Relaxed surfaces of TcAs4 (P-1)

Miller indices refer to the conventional cell with roughly a = 5.6 Å, b = 6.4 Å, c = 17.8 Å, alpha = 86.3°, beta = 94.8°, gamma = 115.9°. A slab's termination, or an adsorbate's site, needn't be the most stable one. Unless it was free, the lattice is the bulk crystal's, which may come from another functional.

A (001) slab (24 As and 6 Tc atoms), relaxed in r2SCAN:
30
Lattice="5.6413 0 0 2.7918 5.7974 0 0 0 30.5183" pbc="T T F"
As 2.905 0.986 7.258
As 5.764 3.371 7.456
As 5.229 0.981 8.053
As 2.45 3.23 8.248
Tc 4.176 4.996 8.21
As 4.724 1.801 10.336
As 4.818 5.355 10.449
Tc 3.099 3.616 10.625
As 1.373 1.876 11.147
As 7.114 5.379 11.382
As 3.372 3.83 13.172
As 6.281 1.534 13.473
Tc 7.343 5.627 13.937
As 5.663 3.854 14.105
As 2.925 1.636 14.253
As 7.974 5.261 16.266
As 5.236 3.043 16.413
Tc 3.556 1.27 16.581
As 4.618 5.363 17.045
As 1.886 3.067 17.346
As 3.785 1.518 19.136
As 3.884 5.021 19.371
Tc 2.159 3.281 19.893
As 6.081 1.542 20.07
As 6.175 5.096 20.183
Tc 1.082 1.901 22.308
As 2.807 3.667 22.27
As 2.878 0.118 22.465
As 5.135 3.526 23.063
As 5.202 0.114 23.261

A (001) slab (24 As and 6 Tc atoms), relaxed in r2SCAN:
30
Lattice="5.6413 0 0 2.7918 5.7974 0 0 0 30.2411" pbc="T T F"
As 6.43 3.001 7.294
As 3.513 5.386 7.255
As 5.877 5.357 7.965
Tc 4.823 1.382 8.118
As 3.081 3.121 8.202
As 5.394 4.565 10.243
As 5.44 1.032 10.33
Tc 3.718 2.735 10.741
As 2.08 0.982 11.134
As 7.689 4.542 11.072
As 4.347 3.108 13.123
As 7.227 5.343 13.345
Tc 2.722 1.33 13.468
As 6.622 3.015 13.95
As 3.891 5.292 14.237
As 2.955 1.055 16.004
As 5.864 3.332 16.291
Tc 4.123 5.018 16.773
As 5.26 1.004 16.896
As 2.499 3.239 17.118
As 4.766 5.365 19.107
As 4.797 1.805 19.169
Tc 3.127 3.612 19.5
As 7.047 5.316 19.911
As 1.451 1.782 19.998
As 3.764 3.227 22.039
Tc 7.664 4.966 22.124
As 0.968 0.99 22.276
As 6.057 3.346 22.947
As 3.332 0.961 22.986

A (-122) slab (96 As and 24 Tc atoms), relaxed in r2SCAN:
120
Lattice="10.2336 0 0 -1.9331 18.5051 0 0 0 25.4001" pbc="T T F"
As 5.968 10.822 7.036
As 2.358 10.935 7.332
As 0.385 13.773 7.339
As -0.356 4.924 7.358
As 7.713 7.879 7.392
As 6.931 14.231 7.534
As 4.964 16.934 7.568
As 6.219 4.654 7.719
As 1.286 1.604 7.783
As 7.903 1.9 7.794
As 1.341 17.323 7.757
As 3.86 7.63 7.956
Tc 0.086 11.329 8.031
As 7.845 11.994 8.069
Tc 1.686 8.779 8.21
As 4.295 12.137 8.281
As 2.236 15.056 8.308
Tc 3.963 5.145 8.367
As 1.521 6.157 8.372
Tc 4.683 14.554 8.358
As -1.281 15.274 8.442
As -0.72 9.091 8.512
Tc -0.899 17.712 8.536
As 6.855 18.201 8.49
Tc 5.564 2.483 8.674
As 5.897 8.993 8.68
As 3.317 18.463 8.657
As 3.158 2.862 8.816
As 8.09 5.892 8.778
As 9.82 2.995 8.927
As 0.254 11.889 10.281
As 7.043 11.929 10.437
As 2.068 8.944 10.522
As 4.289 5.865 10.581
As 4.915 14.945 10.619
As 0.666 5.777 10.707
As 1.4 15.283 10.65
As 8.621 8.7 10.791
Tc 4.653 12.407 10.758
As -0.718 18.142 10.817
As 6.034 18.419 10.841
Tc -1.023 15.725 10.877
As 5.944 2.768 10.956
Tc 5.574 0.379 11.081
As 2.313 2.929 11.125
Tc 6.279 9.665 11.084
Tc 8.547 6.196 11.209
As 2.213 13.013 11.2
Tc -0.074 3.555 11.349
As 6.856 16.154 11.414
As 3.941 10.125 11.526
As -1.379 13.272 11.535
As 3.194 0.71 11.647
As 6.199 7.126 11.554
As 0.225 9.985 11.849
As 3.277 16.467 11.779
As 7.828 3.969 11.873
As 2.454 6.902 11.9
As 9.825 1.123 11.993
As 4.215 4.019 12.199
As 5.021 12.746 13.201
As -0.589 15.642 13.407
As 6.783 9.862 13.5
As 1.408 12.796 13.527
As 5.96 0.298 13.621
As 9.012 6.78 13.551
As 3.038 9.638 13.847
As 6.042 16.054 13.753
As 0.382 3.493 13.865
As 5.296 6.64 13.874
As 2.381 0.611 13.986
Tc -0.923 13.209 14.051
As 7.024 3.752 14.2
Tc 0.689 10.568 14.191
Tc 2.958 7.1 14.316
As 6.923 13.836 14.275
Tc 3.662 16.386 14.319
As 3.293 13.997 14.444
Tc 0.026 1.04 14.523
Tc 4.583 4.358 14.642
As 0.616 8.065 14.61
As 1.269 16.851 14.559
As 8.021 17.128 14.583
As 7.837 1.481 14.75
As 8.57 10.987 14.693
As 4.322 1.82 14.781
As 4.948 10.9 14.819
As 7.168 7.821 14.878
As 2.194 4.835 14.963
As 8.983 4.876 15.119
As -0.584 13.77 16.473
As 1.146 10.872 16.622
As 6.079 13.903 16.584
As 3.339 7.771 16.72
Tc 3.673 14.282 16.726
As 3.986 16.807 16.743
As -0.277 7.673 16.888
As 0.449 17.069 16.91
Tc 8.202 17.558 16.864
As 0.284 1.491 16.958
Tc 4.553 2.21 17.042
As 7.715 10.608 17.028
Tc 5.273 11.619 17.033
As 7.001 1.709 17.092
As 4.942 4.628 17.119
Tc 7.551 7.986 17.19
As 1.392 4.771 17.331
Tc 9.15 5.435 17.369
As 5.376 9.134 17.444
As 1.334 14.865 17.606
As 7.951 15.16 17.617
As 5.963 17.946 17.643
As 3.018 12.111 17.681
As 2.34 18.335 17.833
As 2.305 2.533 17.866
As 1.523 8.885 18.008
As -0.641 11.841 18.042
As 8.852 2.992 18.061
As 6.879 5.83 18.068
As 3.268 5.943 18.364

A (11-2) slab (96 As and 24 Tc atoms), relaxed in r2SCAN:
120
Lattice="10.2813 0 0 2.5848 18.7644 0 0 0 25.3219" pbc="T T F"
As 2.608 4.865 7.043
As 0.443 1.834 7.229
As 8.348 7.978 7.325
As 4.086 1.714 7.492
As 1.752 8.345 7.564
As 3.767 11.015 7.575
As 6.436 4.683 7.739
As 11.524 17.543 7.661
As 7.403 11.474 7.784
Tc 8.63 5.626 7.914
As 9.407 14.333 7.857
As 2.777 14.546 8.001
As 11.109 6.119 8.075
Tc 6.348 2.221 8.182
As 8.821 3.089 8.182
As 4.422 6.15 8.238
As 5.157 17.336 8.193
Tc 4.04 8.644 8.317
As 6.496 9.206 8.312
As 10.023 9.434 8.441
As 2.221 2.954 8.546
Tc 9.661 11.866 8.542
As 1.845 12.277 8.46
Tc 7.387 18.411 8.472
As 5.41 12.553 8.662
As 7.5 15.751 8.733
As 7.179 0.016 8.792
Tc 5.012 14.956 8.785
As 3.105 18.706 8.87
As 11.147 15.6 9.134
As 8.346 5.978 10.195
As 6.078 2.885 10.403
As 1.736 5.854 10.389
As 9.698 2.804 10.51
As 3.812 9.134 10.575
Tc 4.101 6.698 10.652
As 7.312 9.395 10.678
As 6.933 18.699 10.749
As 9.386 12.197 10.812
As 2.698 12.491 10.791
Tc 1.777 3.315 10.967
As 4.646 15.526 11.016
Tc 9.731 9.742 11.059
Tc 5.055 13.087 11.076
As 8.349 15.628 11.098
As 10.646 18.466 11.074
As 6.453 7.155 11.162
Tc 0.148 0.612 11.271
As 4.156 4.224 11.251
As 10.166 7.24 11.317
As 1.854 10.253 11.425
As 7.436 13.423 11.584
As 7.918 4.008 11.662
As 5.44 10.669 11.721
Tc 10.706 15.987 11.675
As 2.493 1.13 11.756
As 11.096 13.628 11.865
As 2.77 16.879 11.871
As 6.191 1.017 12.05
As 6.487 16.75 12.209
As 3.647 7.033 13.113
As 1.359 4.001 13.272
As 7.364 6.904 13.451
As 9.319 10.155 13.457
As 5.056 3.889 13.566
Tc 9.709 7.796 13.647
As 4.694 13.114 13.6
As 9.912 1.01 13.66
As 2.698 10.36 13.738
As 8.28 13.529 13.897
As 10.249 16.543 14.005
As 3.393 0.795 14.071
Tc 7.401 4.406 14.051
As 9.77 5.317 14.248
As 1.785 8.155 14.224
Tc 5.079 10.696 14.246
As 3.681 16.628 14.159
As 5.488 8.257 14.305
Tc 10.684 14.041 14.263
Tc 5.773 1.703 14.355
As 7.436 11.292 14.531
As 11.03 11.586 14.51
As 3.201 5.084 14.573
As 2.822 14.388 14.644
As 6.322 14.649 14.747
Tc 6.033 17.085 14.67
As 8.132 2.214 14.812
As 1.471 2.133 14.919
As 8.398 17.929 14.932
As 12.07 17.805 15.127
As 9.268 8.183 16.188
As 10.652 5.003 16.53
As 7.029 5.077 16.452
Tc 5.122 8.827 16.537
As 2.634 8.032 16.589
As 4.724 11.23 16.66
As 5.328 2.065 16.776
Tc 10.754 11.917 16.78
Tc 2.747 5.372 16.85
As 8.289 11.506 16.862
As 10.392 14.349 16.881
As 3.638 14.577 17.01
Tc 6.094 15.139 17.005
As 9.01 1.93 17.14
Tc 1.201 2.798 17.14
As 4.977 6.447 17.129
As 5.712 17.633 17.084
As 9.306 17.664 17.247
As 7.357 9.236 17.321
Tc 11.785 18.157 17.408
As 11.008 9.45 17.465
As 2.731 12.309 17.537
As 1.113 0.336 17.583
As 8.892 6.24 17.661
As 6.367 12.768 17.746
As 3.463 3.305 17.83
As 8.382 15.437 17.758
As 12.068 15.805 17.997
As 7.107 3.185 18.093
As 4.941 0.154 18.278

A (1-11) slab (72 As and 18 Tc atoms), relaxed in r2SCAN:
90
Lattice="6.4346 0 0 -2.6412 19.043 0 0 0 30.1497" pbc="T T F"
As 5.18 4.367 7.081
As 4.206 6.318 7.942
As 3.528 1.477 8.48
As 1.607 4.222 8.491
As 0.447 16.758 8.615
As 0.861 11.33 9.095
As 0.465 0.352 9.153
Tc 4.087 3.798 9.155
As 0.009 7.219 9.49
As -0.026 2.754 9.687
As -0.8 13.236 9.763
As 3.429 16.109 9.766
Tc 2.38 6.075 9.887
Tc 0.209 18.811 9.935
As 4.143 9.927 9.97
Tc -0.587 15.702 10.46
As 4.718 5.722 10.59
As 2.621 18.282 10.612
Tc -0.029 9.575 10.736
As 2.27 8.448 10.839
As 2.227 12.482 10.858
As 3.209 2.146 11.033
As 1.719 14.947 11.099
Tc 4.608 11.876 11.41
As 0.965 2.801 11.898
As 1.521 5.211 11.988
As -0.708 17.654 11.953
As 0.49 11.429 12.235
As -1.563 14.208 12.46
As -0.855 8.12 12.707
As 5.612 5.611 12.792
As 3.566 18.457 12.88
As 4.22 2.282 13.337
As 3.174 8.462 13.308
As 2.702 14.971 13.323
As 3.674 10.851 13.483
Tc 0.085 1.762 13.908
As 0.415 17.645 14.123
As 2.469 5.281 14.284
As 1.502 11.575 14.44
As 2.423 0.978 14.475
Tc 4.803 4.285 14.683
As -0.512 14.339 14.716
Tc 2.684 16.946 14.774
As 0.02 8.08 14.964
As 0.694 3.754 15.185
Tc 1.824 13.931 15.376
As -1.415 16.539 15.434
Tc 2.347 7.55 15.467
As 5.647 0.26 15.71
As 4.726 10.857 15.675
As 4.68 6.554 15.866
As 4.093 13.233 16.027
Tc 0.63 10.072 16.241
As 3.475 0.984 16.667
As 3.975 3.373 16.842
As 2.929 9.552 16.813
As 1.806 15.907 16.826
As 0.942 12.42 17.269
As 1.57 3.714 17.443
As 1.537 6.224 17.358
As -0.364 16.669 17.689
As 0.224 0.406 17.914
As -0.806 6.623 18.161
As -1.219 13.224 18.196
As -0.25 9.033 18.251
Tc -0.1 19.002 18.739
As 3.941 9.688 19.117
As 2.789 15.931 19.051
As 4.879 3.386 19.311
As 2.281 18.396 19.292
Tc 0.744 2.26 19.414
As 1.887 12.595 19.538
As 2.431 6.113 19.56
Tc -1.339 15.176 19.69
As 3.007 1.907 20.18
Tc 4.299 12.067 20.215
Tc 4.769 5.759 20.262
As 1.079 14.768 20.384
As -1.127 17.641 20.387
As 0.741 9.08 20.463
As 0.705 4.616 20.66
Tc 3.062 8.037 20.995
As 0.249 11.483 20.997
As 6.288 0.505 21.054
As 4.061 14.12 21.535
As -0.892 7.613 21.659
As 3.621 10.357 21.669
As 2.944 5.516 22.208
As 1.969 7.468 23.069
